Relaxed crystal structures

LaCu3O2(CO3) (P3m1), relaxed in r2SCAN+rVV10:
{"group": "P3m1", "cell": {"a": 5.102, "c": 6.603}, "sites": [["La", "1a", 0, 0, 0], ["Cu", "3d", 0.8333, 0.1667, 0.4832], ["C", "1b", "1/3", "2/3", 0.9505], ["O", "1a", 0, 0, 0.6499], ["O", "1c", "2/3", "1/3", 0.3235], ["O", "3d", 0.4786, 0.5214, 0.9528]]}

LaCu3O2(CO3) (R3m), relaxed in r2SCAN+rVV10:
{"group": "R3m", "cell": {"a": 5.164, "c": 20.666}, "sites": [["La", "3a", 0, 0, 0], ["Cu", "9b", 0.8333, 0.1667, 0.1666], ["C", "3a", 0, 0, 0.3351], ["O", "3a", 0, 0, 0.1152], ["O", "3a", 0, 0, 0.8847], ["O", "9b", 0.4771, 0.5229, 0.0016]]}

LaCu3O2(CO3) (Pcca), relaxed in r2SCAN+rVV10:
{"group": "Pcca", "cell": {"a": 5.826, "b": 16.16, "c": 5.662}, "sites": [["La", "4c", 0, 0.4232, 0.25], ["Cu", "4a", 0, 0, 0], ["Cu", "8f", 0.2472, 0.1377, 0.7373], ["C", "4c", 0, 0.7089, 0.25], ["O", "4c", 0, 0.0717, 0.25], ["O", "4c", 0, 0.7921, 0.25], ["O", "4e", 0.25, 0.5, 0.4915], ["O", "8f", 0.148, 0.3265, 0.623]]}

LaCu3O2(CO3) (C2/m), relaxed in r2SCAN+rVV10:
{"group": "C2/m", "cell": {"a": 5.785, "b": 5.842, "c": 15.778, "beta": 88.65}, "sites": [["La", "4i", 0.7507, 0, 0.0783], ["O", "4g", 0, 0.2528, 0], ["O", "8j", 0.0777, 0.1907, 0.1831], ["C", "4i", 0.1272, 0, 0.2156], ["O", "4i", 0.2336, 0, 0.2898], ["Cu", "8j", 0.2432, 0.2476, 0.3617], ["O", "4i", 0.7544, 0, 0.4289], ["Cu", "2c", 0, 0, 0.5], ["Cu", "2d", 0, 0.5, 0.5]]}

LaCu3O2(CO3) (Pmn21), relaxed in r2SCAN+rVV10:
{"group": "Pmn2_1", "cell": {"a": 5.212, "b": 8.824, "c": 6.834}, "sites": [["La", "2a", 0, 0.1536, 0], ["Cu", "2a", 0, 0.3409, 0.4909], ["Cu", "4b", 0.2501, 0.4938, 0.7434], ["C", "2a", 0, 0.9217, 0.6826], ["O", "2a", 0, 0.3456, 0.7587], ["O", "2a", 0, 0.3592, 0.2249], ["O", "2a", 0, 0.8245, 0.5438], ["O", "4b", 0.2133, 0.9724, 0.753]]}

LaCu3O2(CO3) (Pcca), relaxed in r2SCAN+rVV10:
{"group": "Pcca", "cell": {"a": 5.653, "b": 32.369, "c": 5.825}, "sites": [["Cu", "4a", 0, 0, 0], ["O", "4c", 0, 0.0342, 0.25], ["Cu", "8f", 0.2513, 0.0703, 0.7486], ["O", "4c", 0, 0.8941, 0.25], ["Cu", "8f", 0.0129, 0.1388, 0.0031], ["O", "4c", 0, 0.1739, 0.25], ["C", "4c", 0, 0.2155, 0.25], ["O", "8f", 0.1287, 0.2332, 0.1032], ["La", "4c", 0, 0.7186, 0.25], ["O", "8f", 0.25, 0.3199, 0.4921], ["La", "4c", 0, 0.3583, 0.25], ["O", "8f", 0.1283, 0.4066, 0.603], ["C", "4c", 0, 0.5757, 0.25], ["O", "4c", 0, 0.5341, 0.25], ["Cu", "4b", 0, 0.5, 0]]}

LaCu3O2(CO3) (P-1), relaxed in r2SCAN+rVV10:
{"group": "P-1", "cell": {"a": 3.838, "b": 4.967, "c": 13.077, "alpha": 84.72, "beta": 90.39, "gamma": 88.12}, "sites": [["La", "2i", 0.734, 0.8275, 0.1482], ["O", "2i", 0.8734, 0.317, 0.1663], ["C", "2i", 0.1258, 0.3384, 0.1018], ["O", "2i", 0.2413, 0.1246, 0.0624], ["O", "2i", 0.2453, 0.5704, 0.0761], ["O", "2i", 0.2477, 0.812, 0.2681], ["O", "2i", 0.7443, 0.2709, 0.4243], ["Cu", "2i", 0.0305, 0.0354, 0.356], ["Cu", "2i", 0.4597, 0.5418, 0.3559], ["Cu", "1g", 0, 0.5, 0.5], ["Cu", "1f", 0.5, 0, 0.5]]}

LaCu3O2(CO3) (P-1), relaxed in r2SCAN+rVV10:
{"group": "P-1", "cell": {"a": 3.85, "b": 5.027, "c": 52.761, "alpha": 90.14, "beta": 88.06, "gamma": 89.14}, "sites": [["Cu", "1a", 0, 0, 0], ["Cu", "1c", 0, 0.5, 0], ["La", "2i", 0.4924, 0.2641, 0.0534], ["O", "2i", 0.361, 0.7709, 0.0487], ["C", "2i", 0.0987, 0.763, 0.0644], ["O", "2i", 0.9758, 0.9831, 0.0741], ["O", "2i", 0.9744, 0.5387, 0.0708], ["O", "2i", 0.9956, 0.2508, 0.025], ["La", "2i", 0.9237, 0.9847, 0.1255], ["O", "2i", 0.0552, 0.4778, 0.1302], ["C", "2i", 0.3174, 0.4857, 0.1145], ["O", "2i", 0.4403, 0.2656, 0.1048], ["O", "2i", 0.4418, 0.71, 0.1081], ["O", "2i", 0.4205, -0.002, 0.1539], ["Cu", "2i", 0.4162, 0.2489, 0.1788], ["Cu", "2i", 0.4162, 0.7488, 0.1789], ["La", "2i", 0.9085, 0.5125, 0.2322], ["O", "2i", 0.7773, 0.0192, 0.2275], ["C", "2i", 0.5149, 0.0116, 0.2432], ["O", "2i", 0.3919, 0.2318, 0.2529], ["O", "2i", 0.3906, 0.7873, 0.2497], ["O", "2i", 0.4118, 0.4997, 0.2038], ["La", "2i", 0.3372, 0.2331, 0.3044], ["O", "2i", 0.4712, 0.7265, 0.3091], ["C", "2i", 0.7339, 0.7345, 0.2934], ["O", "2i", 0.8564, 0.5144, 0.2837], ["O", "2i", 0.8578, 0.9591, 0.287], ["O", "2i", 0.8313, 0.2497, 0.334], ["Cu", "2i", 0.6044, 0.4985, 0.3551], ["Cu", "2i", 0.0283, 0.0003, 0.3552], ["O", "2i", 0.3068, 0.7493, 0.3713], ["Cu", "2i", 0.5397, 0.0008, 0.3901], ["Cu", "2i", 0.0599, 0.4958, 0.39], ["O", "2i", 0.7941, 0.2471, 0.4081], ["Cu", "2i", 0.536, 0.4982, 0.4266], ["Cu", "2i", 0.0328, -0.0032, 0.4267], ["O", "2i", 0.2757, 0.7476, 0.4453], ["Cu", "2i", 0.5169, -0.0017, 0.4634], ["Cu", "2i", 0.0172, 0.4983, 0.4633], ["O", "2i", 0.7583, 0.2492, 0.4814], ["Cu", "1b", 0, 0, 0.5], ["Cu", "1h", 0.5, 0.5, 0.5]]}

LaCu3O2(CO3) (P21/c), relaxed in r2SCAN+rVV10:
{"group": "P2_1/c", "cell": {"a": 4.957, "b": 3.84, "c": 26.067, "beta": 95.72}, "sites": [["La", "4e", 0.1689, 0.2539, 0.3241], ["Cu", "2a", 0, 0, 0], ["Cu", "2d", 0.5, 0, 0.5], ["Cu", "4e", 0.0378, 0.0351, 0.5721], ["Cu", "4e", 0.4556, 0.5363, 0.428], ["C", "4e", 0.3452, 0.1337, 0.6996], ["O", "4e", 0.1312, 0.2567, 0.2189], ["O", "4e", 0.1846, 0.7454, 0.3845], ["O", "4e", 0.2731, 0.7469, 0.5393], ["O", "4e", 0.3223, 0.6205, 0.1671], ["O", "4e", 0.4218, 0.7388, 0.2874]]}
